Relaxed structures: SrBiF5

Films of SrBiF5 were cut with (010) or (110) faces. Each has the bulk's composition, and bare surfaces. Indices refer to the conventional cell of the ordered crystal (C2/c). The in-plane lattice was held at the bulk's, and all atoms relaxed.

SrBiF5 (C2/c), relaxed in PBEsol (GPAW):
{"group": "C2/c", "cell": {"a": 4.352, "b": 15.972, "c": 5.775, "beta": 92.86}, "sites": [["Bi", "4e", 0, 0.4227, 0.75], ["F", "4e", 0, 0.1309, 0.25], ["F", "8f", 0.0066, 0.3073, 0.4949], ["F", "8f", 0.2441, 0.458, 0.1085], ["Sr", "4e", 0, 0.1792, 0.75]]}

The (010) surface of SrBiF5 (C2/c), 8.0 Å film, relaxed in HSE06 (VASP):
14
Lattice="5.8492 -0.0195 0 -0.2325 4.3767 0 0 0 19.1547" pbc="T T F"
F 5.711 0.051 6.586
F 2.83 4.296 6.586
Sr 4.271 2.174 6.982
F 1.346 2.183 7.418
Bi 1.462 -0.005 8.231
F 3.458 1.066 8.987
F 5.084 3.281 8.987
F 0.533 1.076 10.167
F 2.159 3.291 10.167
Bi 4.387 -0.015 10.924
F 4.271 2.174 11.737
Sr 1.346 2.183 12.173
F 2.786 0.061 12.569
F -0.094 4.306 12.569

The (010) surface of SrBiF5 (C2/c), 8.0 Å film, relaxed in PBEsol (GPAW):
14
Lattice="5.7746 -0.0017 0 -0.2163 4.3463 0 0 0 19.1547" pbc="T T F"
F 5.631 0.07 6.585
F 2.814 4.274 6.585
Sr 4.223 2.172 6.99
F 1.335 2.173 7.389
Bi 1.444 0 8.235
F 3.421 1.085 8.988
F 5.024 3.259 8.988
F 0.534 1.086 10.167
F 2.137 3.259 10.167
Bi 4.331 -0.001 10.92
F 4.223 2.172 11.765
Sr 1.335 2.173 12.165
F 2.744 0.071 12.57
F -0.073 4.275 12.57

The (010) surface of SrBiF5 (C2/c), 8.0 Å film, relaxed in r2SCAN (VASP):
14
Lattice="5.7809 0.012 0 -0.2063 4.3606 0 0 0 19.1547" pbc="T T F"
F 5.642 0.082 6.572
F 2.824 4.296 6.572
Sr 4.233 2.189 6.959
F 1.342 2.183 7.388
Bi 1.445 0.003 8.236
F 3.43 1.096 8.982
F 5.035 3.282 8.982
F 0.539 1.09 10.173
F 2.145 3.276 10.173
Bi 4.336 0.009 10.919
F 4.233 2.189 11.767
Sr 1.342 2.183 12.196
F 2.751 0.076 12.583
F -0.067 4.29 12.583

The (110) surface of SrBiF5 (C2/c), 8.4 Å film, relaxed in HSE06 (VASP):
28
Lattice="5.8493 -0.0051 0 -0.1163 8.338 0 0 0 20.2893" pbc="T T F"
F 3.734 1.377 6.586
F 0.283 0.221 6.765
F 3.661 6.942 6.942
Sr 1.583 2.276 7.136
F 2.822 4.392 7.067
F 0.219 4.293 7.346
Bi 1.525 6.209 7.426
Bi 4.458 0.24 8.249
F 2.061 8.187 8.544
F 5.598 6.49 8.827
F 3.094 2.257 9.021
F 0.101 2.053 9.07
Sr 4.459 4.275 9.22
F 2.311 5.627 9.291
F 3.86 0.406 10.998
Sr 1.712 1.757 11.07
F 0.22 3.985 11.22
F 3.077 3.775 11.268
F 0.457 7.881 11.462
F 3.994 6.183 11.745
Bi 1.713 5.793 12.04
F 0.102 1.744 12.943
Bi 4.53 8.161 12.863
F 3.349 1.64 13.222
Sr 4.587 3.756 13.154
F 2.394 7.428 13.347
F 0.039 5.817 13.524
F 2.436 4.656 13.703

The (110) surface of SrBiF5 (C2/c), 8.4 Å film, relaxed in PBEsol (GPAW):
28
Lattice="5.7746 -0.0004 0 -0.1082 8.2766 0 0 0 20.2893" pbc="T T F"
F 3.713 1.417 6.61
F 0.319 0.197 6.789
F 3.608 6.921 6.957
F 2.805 4.378 7.117
Sr 1.562 2.284 7.153
F 0.192 4.28 7.344
Bi 1.491 6.202 7.458
Bi 4.404 0.27 8.298
F 2.027 8.15 8.626
F 5.501 6.468 8.88
F 3.052 2.254 9.034
F 0.103 2.066 9.08
Sr 4.395 4.267 9.222
F 2.253 5.584 9.345
F 3.844 0.409 10.945
Sr 1.702 1.726 11.067
F 0.219 3.928 11.209
F 3.044 3.739 11.255
F 0.487 7.802 11.409
F 3.962 6.12 11.664
Bi 1.693 5.723 11.992
Bi 4.498 8.067 12.831
F 0.13 1.714 12.945
Sr 4.535 3.709 13.136
F 3.292 1.615 13.172
F 2.38 7.349 13.333
F 0.003 5.797 13.501
F 2.384 4.576 13.679

The (110) surface of SrBiF5 (C2/c), 8.4 Å film, relaxed in r2SCAN (VASP):
28
Lattice="5.7809 0.0031 0 -0.1031 8.3095 0 0 0 20.2893" pbc="T T F"
F 3.76 1.357 6.655
F 0.33 0.137 6.82
F 3.677 6.876 7.029
Sr 1.581 2.236 7.139
F 2.83 4.343 7.095
F 0.227 4.265 7.323
Bi 1.52 6.194 7.426
Bi 4.433 0.225 8.365
F 2.05 8.154 8.611
F 5.589 6.439 8.905
F 3.066 2.226 9.048
F 0.106 2.058 9.08
Sr 4.415 4.252 9.192
F 2.306 5.596 9.309
F 3.801 0.425 10.98
Sr 1.692 1.769 11.097
F 3.041 3.794 11.241
F 0.221 3.96 11.209
F 0.415 7.892 11.385
F 3.954 6.177 11.679
Bi 1.674 5.796 11.924
Bi 4.484 8.136 12.863
F 0.099 1.753 12.966
F 3.277 1.678 13.195
Sr 4.526 3.785 13.151
F 2.327 7.454 13.261
F -0.004 5.881 13.47
F 2.347 4.664 13.634
